Relaxed structures from a DFT study of these cases:
- bulk wurtzite Al0.67Sc0.33N; ordered alloy with zigzag chains of the rarer cation, stress-free
- bulk NiAs-type WN; stress-free
- a shorted capacitor of wurtzite Al0.67Sc0.33N (0001) between W-ended WN(0001) electrodes; 8 cation planes thick, ordered alloy with zigzag chains of the rarer cation, NiAs-type WN strained to fit the film, abrupt single-domain model

They can include metastable forms, forms that only their symmetry keeps from distorting, and reference structures, such as a clean host or a free molecule. Many lattices were held, and may come from another functional. Learned potentials proposed many of the starting structures, and made any amorphous part.

An electrode's bulk crystal (WN), relaxed in r2SCAN+rVV10 with the lattice free:
{"group": "P6_3/mmc", "cell": {"a": 2.826, "c": 5.783}, "sites": [["N", "2c", "1/3", "2/3", 0.25], ["W", "2a", 0, 0, 0]]}

A periodic stack of film and electrode (16 Al, 40 N, 8 Sc and 20 W atoms), relaxed in r2SCAN+rVV10 with its third lattice vector free:
84
Lattice="5.6364 0 0 -2.8182 4.9051 0 0.3651 0.0309 34.0226" pbc="T T T"
N 2.945 1.846 1.77
N 0.136 3.055 1.779
N 2.66 4.895 2.129
Sc -0.848 4.9 2.286
Al 4.692 1.687 2.472
Al 1.872 3.203 2.488
N 4.6 1.797 4.328
N 1.784 3.095 4.339
N -0.767 4.898 4.449
Sc 2.772 4.9 4.802
Al 2.831 1.661 4.95
Al 0.01 3.229 4.948
N 2.898 1.764 6.818
N 0.078 3.123 6.817
N 2.674 4.897 6.964
Al 4.683 1.666 7.422
Al 1.864 3.222 7.42
Sc -0.886 4.896 7.368
N 4.606 1.77 9.299
N 1.788 3.118 9.297
N -0.802 4.896 9.499
Al 2.828 1.675 9.922
Al 0.01 3.212 9.921
Sc 2.745 4.896 9.854
N 2.906 1.774 11.796
N 0.088 3.114 11.794
N 2.67 4.896 11.983
Sc -0.876 4.895 12.338
Al 4.684 1.674 12.416
Al 1.865 3.215 12.416
N 4.613 1.774 14.287
N 1.793 3.118 14.287
N -0.796 4.897 14.481
Sc 2.746 4.899 14.843
Al 2.835 1.676 14.905
Al 0.018 3.215 14.912
N 2.915 1.796 16.774
N 0.101 3.106 16.788
N 2.617 4.91 16.98
Al 4.684 1.689 17.431
Al 1.878 3.219 17.434
Sc -0.895 4.905 17.372
W 2.166 4.919 19.889
W 3.471 2.442 19.966
W 0.707 2.491 19.978
W 2.131 0.023 20.117
N 0.771 4.095 21.334
N 4.926 1.618 21.368
N 2.088 1.685 21.428
N 3.495 4.087 21.363
W 3.518 2.493 22.848
W 2.088 4.851 22.841
W 0.67 2.512 22.857
W -0.674 4.901 22.859
N 0.693 0.831 24.197
N 3.515 0.819 24.269
N -0.722 3.299 24.334
N 2.096 3.27 24.342
W 2.044 0.081 25.738
W 4.973 0.086 25.724
W 0.67 2.371 25.735
W 3.534 2.399 25.725
N 0.693 4.092 27.07
N 2.097 1.649 27.221
N 3.512 4.091 27.161
N 4.915 1.639 27.253
W 0.71 2.535 28.611
W 3.472 2.514 28.612
W 2.047 4.845 28.611
W -0.681 4.86 28.619
N 0.686 0.797 30.056
N 3.492 0.85 30.094
N -0.705 3.287 30.136
N 2.066 3.278 30.156
W 4.913 0.046 31.482
W 0.652 2.384 31.498
W 3.502 2.512 31.485
W -0.683 4.91 31.549
N 2.051 3.18 33.089
N 4.911 1.72 33.216
N -0.505 4.914 33.84
Al 3.13 1.645 33.95
Al 0.288 3.259 33.958
Sc 3.091 4.887 34
